Relaxed surfaces of Na2Mg3Pb2 (Ibam)

Miller indices refer to the conventional cell with roughly a = 14.7 Å, b = 7.4 Å, c = 6.7 Å. A slab's termination, or an adsorbate's site, needn't be the most stable one. Unless it was free, the lattice is the bulk crystal's, which may come from another functional.

A (211) slab (18 Mg, 12 Na and 12 Pb atoms), relaxed in r2SCAN:
42
Lattice="8.84 0 0 0.6013 9.9668 0 0 0 27.0512" pbc="T T F"
Na 6.39 9.066 7.501
Na 2.318 1.251 8.066
Mg 3.899 4.182 8.617
Mg 7.984 1.641 8.654
Mg 8.308 6.452 8.74
Pb 0.903 4.022 9.108
Pb 0.954 8.953 9.323
Pb 5.203 1.634 9.364
Pb 5.401 6.619 9.372
Mg 2.466 6.517 10.189
Mg 6.647 4.031 10.346
Mg 7.177 9.008 10.618
Na 3.92 9.398 10.784
Na 8.899 2.019 11.592
Na 3.053 3.552 11.589
Na 8.647 5.885 12.162
Mg 5.391 6.361 12.349
Mg 1.186 8.823 12.426
Mg 5.332 1.35 12.56
Pb 2.348 1.175 13.544
Pb 2.69 6.267 13.47
Pb 7.093 8.792 13.508
Pb 6.751 3.7 13.581
Mg 4.11 8.617 14.491
Mg 8.256 1.144 14.625
Mg 4.05 3.606 14.703
Na 0.794 4.082 14.889
Na 6.388 6.414 15.462
Na 0.542 7.948 15.459
Na 5.521 0.569 16.268
Mg 2.264 0.959 16.434
Mg 2.795 5.936 16.706
Mg 6.976 3.449 16.863
Pb 8.487 1.014 17.729
Pb 4.04 3.347 17.68
Pb 4.238 8.333 17.688
Pb 8.538 5.945 17.943
Mg 1.133 3.515 18.311
Mg 5.542 5.785 18.434
Mg 1.457 8.326 18.397
Na 7.123 8.716 18.985
Na 3.051 0.901 19.551
